Relaxed structures from a DFT study of these cases:
- an O vacancy with added H near the interface of amorphous Al2O3 on β-Ga2O3(-201)
- an O vacancy near the interface of amorphous Al2O3 on β-Ga2O3(-201)

They can include metastable forms and reference structures, such as a clean host or a free molecule. Learned potentials proposed many of the starting structures, and made any amorphous part.

A periodic cell (Al48Ga60HO162, net moment 1 μB), relaxed in HSE06:
271
Lattice="10.5862 0 0 0.3246 10.5813 0 0 0 25.3893" pbc="T T T"
Al 0.457 9.939 0.017
Ga 5.965 8.691 0.103
Ga 3.669 6.663 0.204
Ga 9.87 2.256 0.34
Ga 7.829 0.152 0.409
Ga 1.68 4.24 0.428
O 3.368 4.86 0.796
O 5.441 6.95 0.753
O 7.601 9.084 1.01
O 0.98 2.673 1.061
O 6.202 4.02 1.138
O 0.393 5.52 1.05
O 8.387 6.139 1.146
O 4.757 9.96 1.085
O 9.587 0.473 1.16
O 6.647 1.44 1.242
O 3.877 1.913 1.222
O 2.605 7.697 1.271
O 10.482 8.5 1.3
O 1.84 10.433 1.305
O 8.81 3.389 1.397
Ga 6.447 5.895 1.993
Ga 4.332 3.768 2.062
Ga 3.208 9.283 2.146
Ga 2.068 1.609 2.219
Ga 1.033 7.196 2.232
Ga 8.683 8.035 2.171
Ga 5.059 0.8 2.398
Ga 7.263 2.908 2.46
Ga 9.372 4.955 2.459
Ga 10.837 10.118 2.617
O 2.751 3.223 3.134
O 4.93 5.32 3.093
O 7.108 7.372 3.124
O 9.887 6.721 3.247
O 3.311 0.395 3.284
O 5.497 2.532 3.313
O 7.66 4.645 3.339
O 2.066 6.038 3.414
O 4.28 8.196 3.401
O 1.48 8.838 3.393
O 9.244 9.464 3.431
O 0.612 1.091 3.465
O 6.444 10.266 3.497
O 8.313 1.779 3.591
O 10.512 3.941 3.559
Ga 3.779 6.502 3.934
Ga 5.98 8.543 3.997
Ga 7.782 0.113 4.141
Ga 9.998 2.277 4.136
Ga 1.652 4.366 4.054
Ga 3.201 0.524 5.143
Ga 9.754 6.876 5.121
Ga 5.37 2.657 5.169
Ga 7.554 4.779 5.184
Ga 1.387 8.95 5.232
O 4.896 0.973 5.721
O 7.061 3.098 5.74
O 9.253 5.208 5.735
O 0.845 7.281 5.736
O 3.066 9.44 5.744
O 3.666 6.611 5.846
O 4.219 3.841 5.934
O 1.485 4.488 5.924
O 6.413 5.97 5.939
O 8.613 8.059 5.94
O 5.865 8.721 5.885
O 7.685 0.273 5.99
O 2.062 1.714 5.958
O 9.86 2.395 5.992
O 10.8 10.162 5.968
Ga 4.841 5.397 6.91
Ga 1.894 6.232 6.944
Ga 7.048 7.507 6.935
Ga 4.103 8.36 6.927
Ga 0.513 1.129 6.958
Ga 8.102 2.032 6.969
Ga 2.667 3.261 6.952
Ga 10.277 4.144 6.992
Ga 9.242 9.582 6.959
Ga 6.256 10.497 6.976
O 2.535 7.776 7.945
O 9.33 0.767 7.981
O 6.561 1.48 8.031
O 0.899 2.903 7.993
O 8.696 3.559 8.045
O 3.096 5.026 7.974
O 0.339 5.663 8.004
O 5.28 7.139 7.961
O 7.462 9.253 7.987
O 4.716 9.904 7.977
O 1.531 0.066 8.231
O 3.691 2.198 8.209
O 5.867 4.35 8.205
O 8.083 6.461 8.215
O 10.274 8.539 8.233
Ga 3.232 0.506 8.765
Ga 5.359 2.676 8.756
Ga 7.551 4.814 8.769
Ga 9.783 6.861 8.796
Ga 1.4 8.947 8.771
H 7.766 2.42 9.71
Ga 9.356 0.752 9.812
Ga 0.793 3.054 9.848
Ga 2.985 5.156 9.837
Ga 5.173 7.255 9.821
Ga 7.345 9.368 9.845
O 0.354 1.356 10.432
O 2.496 3.476 10.407
O 4.675 5.591 10.424
O 6.86 7.689 10.422
O 9.045 9.768 10.441
O 8.102 2.05 10.538
O 3.143 0.638 10.638
O 5.339 2.767 10.647
O 4.013 8.432 10.622
O 1.267 9.085 10.641
O 6.201 10.571 10.643
O 10.227 4.234 10.664
O 7.482 4.861 10.664
O 1.843 6.339 10.67
O 9.671 6.977 10.675
Ga 4.644 9.961 11.617
Ga 1.384 0.266 11.652
Ga 6.403 1.512 11.727
Ga 3.521 2.417 11.663
Ga 5.699 4.537 11.684
Ga 0.29 5.772 11.68
Ga 7.888 6.657 11.706
Ga 2.472 7.865 11.664
Ga 10.104 8.712 11.693
Ga 8.7 3.76 11.753
O 10.716 10.283 12.63
O 4.727 1.183 12.739
O 1.993 1.809 12.651
O 6.965 3.267 12.721
O 4.142 3.957 12.655
O 6.333 6.06 12.696
O 8.53 8.176 12.68
O 2.888 9.602 12.679
O 7.544 0.455 12.811
O 9.714 2.562 12.804
O 9.117 5.422 12.793
O 0.691 7.529 12.801
O 5.689 8.913 12.842
O 1.303 4.678 12.864
O 3.474 6.841 12.957
Ga 9.236 0.89 13.364
Ga 0.821 2.999 13.388
Ga 7.371 9.363 13.416
Ga 2.978 5.145 13.458
Ga 5.173 7.267 13.466
Al 2.795 9.726 14.448
Al 4.662 1.208 14.546
Al 6.894 3.375 14.537
Al 9.146 5.502 14.62
Al 0.566 7.644 14.617
O 4.449 10.149 14.944
O 6.3 1.755 14.988
O 1.295 0.24 15.146
O 8.553 3.874 15.061
O 0.194 5.977 15.125
O 9.086 0.979 15.189
O 0.727 2.898 15.211
O 5.677 4.524 15.207
O 2.165 8.236 15.172
O 2.884 5.038 15.266
O 8.019 6.679 15.326
O 5.35 7.372 15.311
O 7.269 9.502 15.254
O 3.523 2.308 15.373
O 9.987 8.757 15.408
Al 6.44 6.067 15.919
Al 1.847 1.708 16.011
Al 7.306 0.678 16.12
Al 4.061 3.897 16.112
Al 9.646 2.733 16.213
Al 5.567 9.055 16.167
Al 10.5 10.355 16.181
Al 8.459 8.3 16.435
Al 1.371 5.164 16.455
O 5.635 0.136 17.048
O 7.969 2.272 17.044
Al 2.337 8.318 16.98
O 0.108 1.376 17.121
O 10.492 4.172 17.18
O 8.717 10.213 17.24
O 1.5 6.79 17.346
O 6.753 8.092 17.339
O 3.95 9.049 17.255
O 2.661 4.191 17.436
O 6.928 5.253 17.393
O 2.599 1.03 17.545
O 1.036 9.465 17.454
O 5.096 3.523 17.668
O 9.307 7.194 17.707
Al 4.088 0.139 17.91
Al 6.976 3.406 18.082
Al 1.073 0.432 18.289
Al 8.205 5.947 18.363
Al 3.817 4.122 18.733
Al 0.324 7.418 18.693
Al 7.79 0.531 18.827
Al 10.217 4.106 18.912
O 8.466 4.256 18.966
Al 6.626 8.271 19.114
O 6.626 1.913 19.155
O 10.696 5.746 19.552
O 2.105 7.91 19.611
O 4.366 0.444 19.655
O 4.171 5.569 19.663
O 7.476 6.805 19.719
O 4.92 8.344 19.703
O 7.545 9.629 19.706
O 9.141 0.684 19.888
O 0.459 2.873 19.851
O 10.302 8.585 19.917
O 1.162 0.175 19.955
O 3.479 2.938 19.996
Al 3.606 7.182 20.116
Al 5.213 2.066 20.269
Al 1.931 3.067 20.815
Al 1.229 9.105 20.841
Al 4.41 9.715 20.787
Al 10.521 1.273 20.904
Al 9.059 9.603 20.867
O 5.803 3.719 20.957
Al 5.024 5.3 21.337
Al 0.317 5.817 21.302
Al 7.981 6.495 21.394
O 1.658 4.658 21.659
O 9.232 5.234 21.826
O 4.09 6.864 21.794
O 2.913 9.424 21.755
O 1.559 1.826 21.949
O 8.645 8.029 21.915
O 10.596 10.237 21.913
O 5.403 1.472 21.959
O 0.901 7.319 21.989
O 6.402 6.24 22.07
O 5.542 9.32 22.069
O 9.487 2.207 22.23
O 8.142 10.54 22.316
Al 6.157 0.067 22.739
Al 5.6 3.131 22.751
O 4.28 4.405 22.752
Al 5.48 7.65 22.815
Al 8.881 3.731 22.893
Al 9.257 0.646 23.211
Al 2.641 4.759 23.16
O 7.183 3.692 23.477
Al 3.099 9.412 23.546
Al 1.727 1.722 23.672
Al 0.974 7.372 23.722
Al 8.622 8.299 23.662
O 6.913 7.973 23.972
O 3.045 0.534 24.087
O 2.047 3.41 24.136
O 2.191 6.137 24.195
O 9.86 7.045 24.225
O 4.263 8.165 24.169
O 1.522 8.953 24.249
O 0.23 1.027 24.348
O 5.264 2.413 24.392
O 9.738 4.154 24.395
O 9.413 9.728 24.393
O 6.186 10.499 24.486
O 8.256 1.67 24.665
Al 4.482 0.97 25.133
Al 6.811 2.873 25.134
Al 9.578 5.662 25.283
